Relaxed structures from a DFT study of these cases:
- Mo(CO)6 adsorbed on a full inhibitor layer of (dimethylamino)dimethyl(octyl)silane (bound by SiMe2(nOct)(NMe2) + H* → SiC10H23* + C2H7N; 2.7 per nm²) on amorphous Al2O3 with 7.2 OH per nm²
- the reaction Mo(CO)6 → Mo(CO)5* + CO at a full inhibitor layer of (dimethylamino)dimethyl(octyl)silane (bound by SiMe2(nOct)(NMe2) + H* → SiC10H23* + C2H7N; 2.7 per nm²) on amorphous Al2O3 with 7.2 OH per nm²
- Mo(CO)6 adsorbed on a full inhibitor layer of (dimethylamino)dimethyl(octyl)silane (bound by SiMe2(nOct)(NMe2) + H* → SiC10H23* + C2H7N; 2.7 per nm²), less one molecule per cell, on amorphous Al2O3 with 7.2 OH per nm²
- the reaction Mo(CO)6 → Mo(CO)5* + CO at a full inhibitor layer of (dimethylamino)dimethyl(octyl)silane (bound by SiMe2(nOct)(NMe2) + H* → SiC10H23* + C2H7N; 2.7 per nm²), less one molecule per cell, on amorphous Al2O3 with 7.2 OH per nm²

They can include metastable forms and reference structures, such as a clean host or a free molecule. Learned potentials proposed many of the starting structures, and made any amorphous part.

A slab (Al36C36H80MoO67Si3), relaxed in r2SCAN+rVV10 with the first 52 atoms held:
223
Lattice="10.3634 0 0 -0.0736 10.699 0 0 0 35" pbc="T T F"
H 0.559 4.656 6
H 9.607 0.713 6.199
H 5.632 10.403 6.731
O 0.467 5.129 6.829
O 9.748 10.666 6.761
H 9.216 6.821 7.071
O 5.081 10.394 7.52
H 5.85 3.325 7.611
H 1.074 0.032 7.696
O 8.667 6.339 7.703
O 9.895 2.857 7.856
O 7.309 9.059 7.923
O 7.394 1.112 8.008
O 5.21 2.731 8.013
O 2.407 3.369 8.13
Al 9.449 4.684 8.081
Al 1.776 5.05 8.104
O 2.843 6.349 8.106
Al 8.641 10.293 8.097
O 1.708 0.529 8.281
Al 1.059 2.227 8.485
Al 5.694 1.061 8.626
O 7.882 4.029 8.639
O 9.609 8.793 8.656
Al 8.473 2.212 8.85
Al 5.698 9.097 8.78
Al 8.071 7.672 8.858
O 3.776 9.044 9.201
Al 3.864 3.176 9.336
O 0.419 4.942 9.326
O 9.387 0.712 9.424
Al 3.141 7.388 9.432
O 4.031 1.361 9.509
O 6.329 7.542 9.528
Al 2.936 10.63 9.5
O 5.972 10.427 9.972
Al 6.879 4.149 10.114
O 0.801 2.328 10.245
O 5.134 4.168 10.174
Al 10.305 8.272 10.16
O 1.593 7.613 10.329
O 9.011 7.104 10.36
O 7.605 2.534 10.503
O 2.728 4.054 10.619
Al 0.226 0.58 10.739
O 4.096 6.629 10.674
Al 0.954 4.024 10.781
O 1.936 10.629 10.955
O 7.274 5.504 11.122
Al 5.875 6.843 11.183
O 9.971 9.604 11.252
Al 4.009 4.947 11.604
Al 5.886 10.124 11.643
Al 8.888 5.93 11.698
O 10.045 4.54 11.945
Al 8.017 1.817 12.088
Al 1.99 7.272 12.083
O 9.741 1.316 12.222
O 6.377 8.456 12.198
O 2.465 5.647 12.55
O 4.388 10.531 12.508
O 6.886 0.558 12.578
O 5.238 5.965 12.613
O 0.271 7.433 12.671
Al 2.549 10.39 12.697
O 4.523 3.56 12.759
Al 10.086 9.13 12.897
O 2.735 8.534 13.07
O 7.645 3.126 13.182
O 2.305 1.417 13.331
O 8.605 5.928 13.506
O 0.873 10.216 13.547
Al 0.389 1.195 13.73
Al 3.496 2.582 13.815
Al 6.018 3.332 13.779
Al 9.652 4.349 13.8
Al 7.07 8.523 13.88
Al 5.346 0.238 14.047
O 8.821 8.62 13.977
O 0.291 2.908 14.342
Al 2.255 5.354 14.293
Al 5.135 6.138 14.316
Al 9.966 7.035 14.449
O 5.072 1.914 14.499
O 0.534 5.5 14.51
H 1.242 3.252 14.639
O 2.612 3.732 14.762
O 3.495 6.555 14.832
O 6.492 7.152 14.795
O 6.623 10.01 14.802
O 6.049 4.714 14.907
Al 2.856 8.31 14.942
O 3.864 9.994 14.914
O 9.411 0.918 14.979
Al 7.638 5.625 15.096
O 1.007 8.012 15.205
O 8.651 4.141 15.346
Al 8.03 10.674 15.716
Al 9.198 2.537 15.889
O 8.855 6.744 15.936
H 3.823 10.157 15.869
H 0.922 8.1 16.164
H 8.538 7.581 16.323
O 7.637 1.602 16.418
O 3.047 8.434 16.702
H 2.215 4.924 16.827
H 2.637 1.724 16.883
O 8.404 9.485 16.907
H 7.018 1.822 17.116
H 4.428 5.876 17.176
H 5.87 6.884 17.234
O 10.216 2.631 17.255
H 0.577 0.3 17.453
H 0.705 5.581 17.491
H 5.889 9.635 17.601
C 1.564 4.941 17.701
H 1.25 9.412 17.666
C 4.98 6.583 17.806
C 2.63 2.143 17.895
H 3.524 2.766 17.994
Si 3.934 8.138 18.026
H 5.915 4.036 18.074
C 0.547 10.122 18.102
Si 1.084 3.189 18.156
C 5.083 9.583 18.339
H 4.535 10.532 18.342
H 9.588 7.027 18.355
Si 9.181 9.494 18.366
H 7.303 5.049 18.46
H 2.142 5.386 18.516
H 2.713 1.316 18.601
C 6.345 4.683 18.854
C 9.158 7.757 19.044
C 5.413 5.871 19.085
H 0.979 10.447 19.052
H 8.501 0.966 19.238
H 8.137 7.435 19.273
H 5.551 9.48 19.322
H 1.972 7.378 19.413
H 4.521 5.525 19.62
C 2.858 8 19.555
C 8.381 10.635 19.62
H 7.32 10.397 19.739
H 9.415 4.73 19.79
H 5.915 6.573 19.764
H 5.464 2.033 19.931
H 2.523 8.989 19.873
C 0.569 3.188 19.967
H 9.733 7.706 19.971
H 10.243 2.352 20.137
H 7.476 3.272 20.056
C 6.567 3.878 20.135
H 4.447 3.439 20.151
H 0.626 5.326 20.24
C 10.287 4.503 20.416
H 3.442 7.575 20.375
C 5.381 2.976 20.489
H 1.447 2.988 20.594
H 10.192 0.192 20.893
H 6.751 4.584 20.958
C 9.073 10.577 20.99
H 9.105 9.544 21.358
H 8.233 1.725 21.575
O 2.812 5.058 21.708
H 8.753 6.37 21.667
H 4.342 0.74 21.812
H 3.197 2.064 21.88
C 9.869 4.541 21.881
O 6.114 8.236 21.866
C 8.467 0.756 22.033
C 5.256 2.678 21.976
H 9.02 3.867 22.043
H 0.032 6.592 22.228
H 7.501 0.311 22.307
C 4.138 1.698 22.307
C 9.509 5.948 22.34
H 6.204 2.291 22.364
H 5.081 3.621 22.51
H 0.322 4.153 22.505
C 3.157 5.845 22.461
C 5.291 7.86 22.564
O 1.799 9.409 22.604
H 10.236 1.499 22.985
C 2.522 8.638 23.035
C 9.304 1.001 23.281
H 8.276 8.054 23.559
H 9.599 0.044 23.729
C 3.975 1.486 23.806
H 8.162 2.742 23.827
H 8.031 5.539 23.849
C 9.006 6.038 23.774
Mo 3.798 7.231 23.833
H 3.159 0.798 24.035
H 4.892 1.086 24.249
H 9.885 7.943 24.232
C 8.583 1.855 24.317
H 3.759 2.431 24.311
C 8.891 7.477 24.262
H 9.677 5.482 24.441
C 5 5.774 24.642
H 7.725 1.3 24.718
H 10.308 2.898 25.054
O 5.634 4.94 25.096
C 2.305 6.671 25.126
C 4.47 8.582 25.232
C 9.475 2.31 25.463
H 7.715 9.689 25.451
H 7.304 7.201 25.685
C 8.318 7.617 25.665
H 9.931 1.437 25.948
O 1.484 6.369 25.859
H 8.244 3.983 26.002
O 4.839 9.325 26.015
C 8.291 9.064 26.139
H 9.303 9.476 26.183
H 8.907 7.007 26.36
C 8.735 3.142 26.503
H 7.931 2.538 26.939
H 7.845 9.163 27.129
H 0.067 4.302 27.19
C 9.648 3.663 27.604
H 10.137 2.84 28.131
H 9.096 4.249 28.342

A slab (Al36C36H80MoO67Si3), relaxed in r2SCAN+rVV10 with the first 52 atoms held:
223
Lattice="10.3634 0 0 -0.0736 10.699 0 0 0 35" pbc="T T F"
H 0.559 4.656 6
H 9.607 0.713 6.199
H 5.632 10.403 6.731
O 0.467 5.129 6.829
O 9.748 10.666 6.761
H 9.216 6.821 7.071
O 5.081 10.394 7.52
H 5.85 3.325 7.611
H 1.074 0.032 7.696
O 8.667 6.339 7.703
O 9.895 2.857 7.856
O 7.309 9.059 7.923
O 7.394 1.112 8.008
O 5.21 2.731 8.013
O 2.407 3.369 8.13
Al 9.449 4.684 8.081
Al 1.776 5.05 8.104
O 2.843 6.349 8.106
Al 8.641 10.293 8.097
O 1.708 0.529 8.281
Al 1.059 2.227 8.485
Al 5.694 1.061 8.626
O 7.882 4.029 8.639
O 9.609 8.793 8.656
Al 8.473 2.212 8.85
Al 5.698 9.097 8.78
Al 8.071 7.672 8.858
O 3.776 9.044 9.201
Al 3.864 3.176 9.336
O 0.419 4.942 9.326
O 9.387 0.712 9.424
Al 3.141 7.388 9.432
O 4.031 1.361 9.509
O 6.329 7.542 9.528
Al 2.936 10.63 9.5
O 5.972 10.427 9.972
Al 6.879 4.149 10.114
O 0.801 2.328 10.245
O 5.134 4.168 10.174
Al 10.305 8.272 10.16
O 1.593 7.613 10.329
O 9.011 7.104 10.36
O 7.605 2.534 10.503
O 2.728 4.054 10.619
Al 0.226 0.58 10.739
O 4.096 6.629 10.674
Al 0.954 4.024 10.781
O 1.936 10.629 10.955
O 7.274 5.504 11.122
Al 5.875 6.843 11.183
O 9.971 9.604 11.252
Al 4.009 4.947 11.604
Al 5.886 10.125 11.644
Al 8.888 5.93 11.698
O 10.05 4.545 11.95
Al 8.018 1.816 12.087
Al 1.994 7.273 12.087
O 9.745 1.325 12.215
O 6.374 8.452 12.192
O 4.386 10.528 12.513
O 6.893 0.552 12.576
O 2.464 5.643 12.552
O 5.238 5.966 12.612
O 0.276 7.438 12.678
Al 2.545 10.389 12.697
O 4.52 3.56 12.761
Al 10.087 9.133 12.898
O 2.734 8.535 13.079
O 7.642 3.119 13.183
O 2.303 1.422 13.325
O 8.613 5.936 13.506
O 0.871 10.225 13.544
Al 0.393 1.206 13.721
Al 3.492 2.584 13.818
Al 6.016 3.325 13.778
Al 9.669 4.364 13.806
Al 7.067 8.515 13.872
O 8.818 8.626 13.973
Al 5.33 0.23 14.055
Al 2.262 5.349 14.298
Al 5.136 6.133 14.315
O 0.296 2.916 14.351
O 5.064 1.909 14.499
O 0.544 5.514 14.522
Al 9.971 7.047 14.456
H 1.241 3.252 14.665
O 2.623 3.733 14.781
O 3.494 6.556 14.822
O 6.491 7.149 14.796
O 6.607 9.995 14.792
O 9.398 0.93 14.944
O 6.054 4.711 14.897
O 3.858 9.99 14.93
Al 2.864 8.306 14.96
Al 7.639 5.631 15.089
O 1.009 8.035 15.217
O 8.655 4.152 15.342
Al 8.023 10.678 15.669
Al 9.158 2.529 15.862
O 8.858 6.748 15.94
H 3.847 10.111 15.893
H 0.869 8.221 16.155
O 7.577 1.601 16.339
H 8.545 7.588 16.326
O 3.109 8.414 16.722
O 8.477 9.51 16.847
H 6.96 1.833 17.037
H 4.159 5.738 16.992
H 2.276 4.31 17.196
H 0.957 5.493 17.187
H 5.713 6.534 17.18
O 10.115 2.569 17.274
H 0.755 0.297 17.554
H 5.15 3.613 17.601
C 4.78 6.285 17.708
H 1.272 9.325 17.675
H 5.97 9.268 17.654
C 1.502 4.777 17.811
H 6.724 4.319 17.926
Si 3.916 7.926 18.049
C 0.622 10.07 18.135
Si 9.201 9.582 18.328
C 5.765 4.059 18.396
Si 0.354 3.471 18.486
H 9.613 7.142 18.536
C 5.225 9.205 18.454
H 1.994 5.325 18.616
H 4.78 10.196 18.595
H 8.782 4.956 18.816
C 5.097 5.349 18.869
H 8.85 1.149 19.067
H 4.32 1.783 19.071
H 7.995 7.563 19.099
C 9.039 7.891 19.087
H 1.054 10.28 19.117
H 7.391 0.192 19.242
H 2.118 1.858 19.16
H 6.746 2.299 19.184
H 1.814 7.34 19.285
C 8.472 0.18 19.415
H 4.173 5.102 19.403
H 5.761 8.959 19.377
C 6.002 3.037 19.506
C 9.319 4.248 19.459
C 2.782 7.778 19.537
H 5.747 5.838 19.605
C 1.308 2.385 19.665
H 8.607 3.446 19.68
C 4.748 2.295 19.943
H 2.591 8.755 19.983
H 0.67 1.634 20.134
H 9.399 7.89 20.118
H 3.986 3.009 20.269
H 3.244 7.154 20.308
H 6.451 3.543 20.367
H 3.338 0.037 20.475
H 1.75 2.985 20.465
H -0.007 5.796 20.564
H 5.798 0.593 20.736
C 9.694 4.946 20.769
H 7.785 5.924 20.827
C 8.752 0.014 20.916
C 4.993 1.271 21.045
H 9.703 10.349 21.083
H 8.024 9.928 21.318
C 3.767 0.44 21.399
H 10.269 4.266 21.412
H 7.615 1.765 21.452
H 9.344 2.013 21.453
C 8.465 5.431 21.532
C 8.563 1.295 21.727
H 2.991 1.084 21.824
H 5.365 1.779 21.947
H 7.918 4.56 21.916
H 4.737 9.309 21.904
O 4.858 4.897 22.123
H 9.278 7.276 22.282
C 4.015 9.997 22.354
H 6.736 7.089 22.628
H 3.124 9.421 22.612
C 8.758 6.391 22.675
C 4.407 4.588 23.126
C 8.595 1.068 23.23
H 4.456 10.369 23.282
H 9.456 5.926 23.381
C 7.485 6.837 23.39
H 7.78 0.391 23.514
H 9.526 0.552 23.499
O 1.345 2.326 23.471
H 9.232 3.066 23.702
H 8.097 8.861 23.739
H 7.507 2.817 23.866
C 8.483 2.347 24.05
C 2.151 2.944 23.992
H 7.072 5.988 23.951
C 7.668 8.034 24.317
O 1.655 6.606 24.741
H 6.688 8.383 24.664
C 2.339 5.697 24.82
Mo 3.588 4.068 24.935
C 4.791 2.406 25.035
O 5.416 1.453 25.101
H 9.506 4.798 25.216
H 9.529 7.402 25.199
C 8.652 2.082 25.541
C 8.551 7.765 25.528
H 9.648 1.653 25.711
H 7.938 1.31 25.844
H 9.227 9.8 25.829
C 4.956 5.251 25.91
H 8.107 6.959 26.12
C 9.571 4.354 26.21
H 7.501 3.756 26.258
H 0.196 3.897 26.307
C 8.487 3.308 26.432
C 8.739 9.002 26.394
O 5.674 5.933 26.478
H 7.777 9.389 26.74
C 2.84 3.545 26.777
H 9.507 5.167 26.935
H 9.351 8.792 27.273
H 8.499 2.992 27.479
O 2.46 3.249 27.811

A slab (Al36C36H80MoO67Si3), relaxed in r2SCAN+rVV10 with the first 52 atoms held:
223
Lattice="10.3634 0 0 -0.0736 10.699 0 0 0 35" pbc="T T F"
H 0.559 4.656 6
H 9.607 0.713 6.199
H 5.632 10.403 6.731
O 0.467 5.129 6.829
O 9.748 10.666 6.761
H 9.216 6.821 7.071
O 5.081 10.394 7.52
H 5.85 3.325 7.611
H 1.074 0.032 7.696
O 8.667 6.339 7.703
O 9.895 2.857 7.856
O 7.309 9.059 7.923
O 7.394 1.112 8.008
O 5.21 2.731 8.013
O 2.407 3.369 8.13
Al 9.449 4.684 8.081
Al 1.776 5.05 8.104
O 2.843 6.349 8.106
Al 8.641 10.293 8.097
O 1.708 0.529 8.281
Al 1.059 2.227 8.485
Al 5.694 1.061 8.626
O 7.882 4.029 8.639
O 9.609 8.793 8.656
Al 8.473 2.212 8.85
Al 5.698 9.097 8.78
Al 8.071 7.672 8.858
O 3.776 9.044 9.201
Al 3.864 3.176 9.336
O 0.419 4.942 9.326
O 9.387 0.712 9.424
Al 3.141 7.388 9.432
O 4.031 1.361 9.509
O 6.329 7.542 9.528
Al 2.936 10.63 9.5
O 5.972 10.427 9.972
Al 6.879 4.149 10.114
O 0.801 2.328 10.245
O 5.134 4.168 10.174
Al 10.305 8.272 10.16
O 1.593 7.613 10.329
O 9.011 7.104 10.36
O 7.605 2.534 10.503
O 2.728 4.054 10.619
Al 0.226 0.58 10.739
O 4.096 6.629 10.674
Al 0.954 4.024 10.781
O 1.936 10.629 10.955
O 7.274 5.504 11.122
Al 5.875 6.843 11.183
O 9.971 9.604 11.252
Al 4.009 4.947 11.604
Al 5.886 10.124 11.643
Al 8.888 5.93 11.698
O 10.046 4.541 11.945
Al 8.016 1.816 12.088
Al 1.992 7.273 12.084
O 9.741 1.315 12.221
O 6.378 8.456 12.198
O 2.465 5.647 12.549
O 4.388 10.531 12.508
O 6.886 0.557 12.578
O 5.239 5.965 12.613
O 0.273 7.435 12.672
Al 2.549 10.39 12.698
O 4.522 3.56 12.759
Al 10.085 9.131 12.897
O 2.737 8.534 13.073
O 7.644 3.125 13.181
O 2.304 1.416 13.33
O 8.607 5.93 13.505
O 0.873 10.216 13.548
Al 0.388 1.194 13.729
Al 3.495 2.581 13.815
Al 6.018 3.332 13.778
Al 9.654 4.352 13.799
Al 7.071 8.525 13.881
Al 5.345 0.238 14.048
O 8.822 8.621 13.979
O 0.29 2.908 14.338
Al 2.256 5.353 14.292
Al 5.137 6.138 14.315
Al 9.968 7.037 14.449
O 5.072 1.914 14.499
O 0.535 5.501 14.511
H 1.242 3.251 14.637
O 2.609 3.731 14.759
O 3.496 6.553 14.831
O 6.493 7.152 14.793
O 6.622 10.012 14.804
O 6.05 4.714 14.905
Al 2.861 8.309 14.946
O 3.863 9.997 14.915
O 9.407 0.917 14.977
Al 7.639 5.625 15.094
O 1.012 8.011 15.21
O 8.652 4.143 15.344
Al 8.024 10.681 15.722
Al 9.2 2.539 15.884
O 8.855 6.745 15.934
H 3.825 10.155 15.871
H 0.923 8.099 16.168
H 8.534 7.579 16.323
O 7.637 1.611 16.42
O 3.07 8.43 16.704
H 2.25 4.903 16.824
H 2.607 1.634 16.866
O 8.385 9.499 16.924
H 7.019 1.838 17.117
O 10.23 2.627 17.239
H 4.454 5.884 17.152
H 5.89 6.897 17.232
H 0.577 0.272 17.376
H 0.751 5.566 17.51
H 1.251 9.392 17.631
H 5.888 9.642 17.634
C 1.605 4.914 17.703
C 5.002 6.58 17.798
C 2.647 2.106 17.853
H 3.542 2.734 17.879
H 5.945 4.048 17.972
Si 3.945 8.125 18.035
Si 1.11 3.16 18.138
C 0.556 10.117 18.054
H 9.619 7.022 18.298
H 7.332 5.042 18.407
Si 9.197 9.488 18.364
C 5.085 9.572 18.374
H 4.529 10.516 18.39
H 2.193 5.341 18.52
H 2.767 1.315 18.596
C 6.373 4.658 18.782
C 9.2 7.737 19.008
H 1.012 10.472 18.98
C 5.439 5.837 19.057
H 8.508 0.93 19.33
H 8.185 7.405 19.253
H 1.946 7.367 19.357
H 5.558 9.46 19.354
C 2.847 7.955 19.544
H 5.445 2.011 19.646
H 4.55 5.472 19.585
H 9.473 4.725 19.715
C 8.439 10.588 19.685
H 5.942 6.52 19.755
C 0.582 3.147 19.944
H 7.506 3.195 19.922
H 9.795 7.674 19.921
H 2.531 8.938 19.899
H 7.395 10.319 19.873
C 6.594 3.795 20.024
H 10.238 2.322 20.092
H 4.469 3.386 20.115
H 0.675 5.28 20.241
C 5.413 2.872 20.328
C 10.311 4.472 20.379
H 3.398 7.475 20.359
H 1.443 2.929 20.588
H 10.358 0.085 20.798
H 6.77 4.46 20.882
C 9.244 10.499 20.99
H 9.285 9.46 21.337
H 4.347 0.534 21.374
H 8.796 6.38 21.544
H 8.555 1.668 21.728
H 3.3 1.862 21.841
C 5.389 2.376 21.766
C 9.826 4.514 21.823
O 2.87 4.789 21.759
H 8.948 3.868 21.94
H 6.349 1.913 22.011
O 5.985 8.145 21.985
C 8.793 0.674 22.124
C 4.265 1.389 22.059
H 0.039 6.541 22.215
C 9.489 5.931 22.267
H 5.293 3.239 22.44
H 7.849 0.261 22.504
H 0.236 4.095 22.479
C 3.143 5.596 22.521
O 1.673 9.095 22.533
C 5.175 7.712 22.666
H 0.366 1.218 22.834
C 2.397 8.36 23.02
C 9.798 0.822 23.258
H 8.283 8.091 23.333
C 4.292 0.902 23.502
H 3.444 0.252 23.729
H 5.212 0.347 23.71
H 7.889 5.59 23.663
C 8.885 6.051 23.659
H 9.973 10.53 23.658
Mo 3.681 7.018 23.898
H 9.026 2.693 23.996
C 8.786 7.503 24.111
H 4.256 1.742 24.2
H 1.693 2.291 24.176
H 9.797 7.924 24.19
C 9.323 1.717 24.396
H 9.482 5.481 24.382
H 0.859 3.734 24.717
C 4.925 5.609 24.735
H 8.42 1.283 24.839
C 1.215 2.751 25.047
H 7.437 9.743 25.067
O 5.592 4.799 25.184
C 2.154 6.462 25.156
C 4.242 8.411 25.307
H 7.051 7.279 25.356
C 8.06 7.701 25.434
C 0.012 1.919 25.486
H 0.362 0.94 25.838
H 3.094 3.524 25.834
C 7.969 9.168 25.831
O 1.303 6.211 25.873
H 8.964 9.608 25.933
O 4.546 9.173 26.099
C 2.243 2.92 26.157
H 8.567 7.129 26.219
H 9.914 2.407 26.352
H 2.633 1.952 26.479
H 7.442 9.306 26.776
H 1.802 3.408 27.03

A slab (Al36C30H80O61Si3), relaxed in r2SCAN+rVV10 with the first 52 atoms held:
210
Lattice="10.3634 0 0 -0.0736 10.699 0 0 0 35" pbc="T T F"
H 0.559 4.656 6
H 9.607 0.713 6.199
H 5.632 10.403 6.731
O 0.467 5.129 6.829
O 9.748 10.666 6.761
H 9.216 6.821 7.071
O 5.081 10.394 7.52
H 5.85 3.325 7.611
H 1.074 0.032 7.696
O 8.667 6.339 7.703
O 9.895 2.857 7.856
O 7.309 9.059 7.923
O 7.394 1.112 8.008
O 5.21 2.731 8.013
O 2.407 3.369 8.13
Al 9.449 4.684 8.081
Al 1.776 5.05 8.104
O 2.843 6.349 8.106
Al 8.641 10.293 8.097
O 1.708 0.529 8.281
Al 1.059 2.227 8.485
Al 5.694 1.061 8.626
O 7.882 4.029 8.639
O 9.609 8.793 8.656
Al 8.473 2.212 8.85
Al 5.698 9.097 8.78
Al 8.071 7.672 8.858
O 3.776 9.044 9.201
Al 3.864 3.176 9.336
O 0.419 4.942 9.326
O 9.387 0.712 9.424
Al 3.141 7.388 9.432
O 4.031 1.361 9.509
O 6.329 7.542 9.528
Al 2.936 10.63 9.5
O 5.972 10.427 9.972
Al 6.879 4.149 10.114
O 0.801 2.328 10.245
O 5.134 4.168 10.174
Al 10.305 8.272 10.16
O 1.593 7.613 10.329
O 9.011 7.104 10.36
O 7.605 2.534 10.503
O 2.728 4.054 10.619
Al 0.226 0.58 10.739
O 4.096 6.629 10.674
Al 0.954 4.024 10.781
O 1.936 10.629 10.955
O 7.274 5.504 11.122
Al 5.875 6.843 11.183
O 9.971 9.604 11.252
Al 4.009 4.947 11.604
Al 5.885 10.123 11.643
Al 8.887 5.93 11.696
O 10.043 4.54 11.942
Al 8.015 1.815 12.087
Al 1.994 7.276 12.085
O 9.739 1.313 12.222
O 6.378 8.456 12.199
O 4.39 10.533 12.509
O 6.885 0.555 12.581
O 2.467 5.65 12.55
O 5.239 5.965 12.612
O 0.274 7.436 12.673
Al 2.551 10.39 12.699
O 4.524 3.558 12.754
Al 10.086 9.131 12.898
O 2.738 8.535 13.078
O 7.643 3.125 13.178
O 2.306 1.414 13.331
O 8.605 5.93 13.502
O 0.873 10.216 13.549
Al 0.388 1.193 13.729
Al 3.497 2.58 13.811
Al 6.017 3.334 13.775
Al 9.65 4.35 13.794
Al 7.073 8.524 13.882
Al 5.353 0.238 14.049
O 8.824 8.622 13.98
O 0.289 2.909 14.329
Al 2.253 5.357 14.293
Al 5.135 6.141 14.314
Al 9.968 7.035 14.448
O 5.075 1.915 14.496
O 0.532 5.498 14.51
H 1.241 3.253 14.623
O 2.611 3.734 14.749
O 3.496 6.556 14.836
O 6.492 7.153 14.793
O 6.629 10.009 14.81
O 6.044 4.715 14.905
O 3.867 9.998 14.917
O 9.411 0.918 14.984
Al 2.862 8.312 14.956
Al 7.636 5.626 15.091
O 1.012 8.006 15.216
O 8.642 4.139 15.335
Al 8.04 10.663 15.731
Al 9.185 2.539 15.884
O 8.857 6.737 15.931
H 3.822 10.183 15.868
H 0.93 8.076 16.176
H 8.543 7.572 16.326
O 7.642 1.591 16.435
H 2.409 1.544 16.605
O 3.055 8.435 16.718
H 2.398 4.947 16.831
O 8.422 9.468 16.919
H 7.017 1.812 17.127
H 4.571 6.047 17.122
O 10.207 2.678 17.24
H 0.805 5.535 17.348
H 5.996 7.053 17.333
H 3.535 2.644 17.4
C 2.629 2.053 17.55
H 1.265 9.58 17.542
H 0.472 0.421 17.557
C 1.664 4.926 17.637
H 5.907 9.733 17.621
C 5.079 6.71 17.833
H 5.903 4.178 17.856
Si 1.178 3.157 18.03
Si 3.964 8.221 18.047
C 0.546 10.184 18.098
H 4.47 10.662 18.12
H 9.881 6.988 18.249
H 2.828 1.282 18.295
C 5.041 9.743 18.29
H 7.317 5.045 18.439
Si 9.239 9.417 18.358
H 2.138 5.39 18.506
C 6.323 4.685 18.738
C 9.331 7.644 18.926
H 8.328 7.221 19.047
C 5.437 5.887 19.069
H 1.015 10.434 19.053
H 4.803 2.477 19.214
H 5.419 9.795 19.314
H 8.307 0.728 19.372
H 2.027 7.406 19.407
H 4.513 5.536 19.541
H 7.252 2.954 19.635
H 9.472 4.444 19.609
C 2.897 8.044 19.579
C 8.385 10.392 19.712
H 5.941 6.507 19.822
C 0.783 3.093 19.868
C 6.457 3.673 19.876
H 9.823 7.594 19.9
H 2.529 9.018 19.911
H 7.387 9.978 19.886
H 0.222 2.173 20.075
C 5.164 2.91 20.153
H 0.572 5.218 20.157
C 10.326 4.317 20.289
H 3.472 7.616 20.405
H 3.564 0.729 20.517
H 1.702 3.036 20.465
H 4.381 3.603 20.484
H 6.049 1.072 20.806
H 6.789 4.185 20.789
H 10.228 0.149 20.881
C 9.162 10.41 21.037
C 5.312 1.793 21.175
H 8.423 5.908 21.349
H 9.338 9.386 21.388
C 4.006 1.062 21.464
H 8.169 1.446 21.7
C 9.804 4.303 21.721
H 9.071 3.496 21.839
H 3.285 1.761 21.904
H 4.802 9.833 21.941
H 9.953 6.417 22.03
C 8.523 0.501 22.129
H 5.724 2.193 22.111
C 9.18 5.64 22.098
H 0.263 4.073 22.412
C 4.121 10.565 22.387
H 7.545 10.662 22.444
H 3.177 10.057 22.59
H 10.267 1.384 23.006
H 7.347 7.439 23.111
H 4.625 0.175 23.343
C 9.385 0.821 23.34
H 7.706 4.991 23.53
C 8.551 5.691 23.483
H 8.931 7.785 23.772
H 9.69 10.596 23.794
H 8.122 2.472 23.874
C 8.082 7.093 23.851
H 9.278 5.344 24.23
C 8.63 1.641 24.38
H 7.836 1.027 24.823
H 6.349 9.021 24.873
H 10.287 2.842 25.023
C 7.48 7.207 25.244
H 6.607 6.549 25.32
C 9.514 2.211 25.48
H 7.953 9.298 25.547
C 7.083 8.637 25.587
H 10.047 1.398 25.988
H 8.165 3.804 25.979
H 8.205 6.838 25.979
C 8.739 3.031 26.504
H 6.65 8.711 26.585
H 8.002 2.387 26.997
H -0.003 4.35 27.072
C 9.638 3.681 27.546
H 10.202 2.929 28.102
H 9.064 4.268 28.265
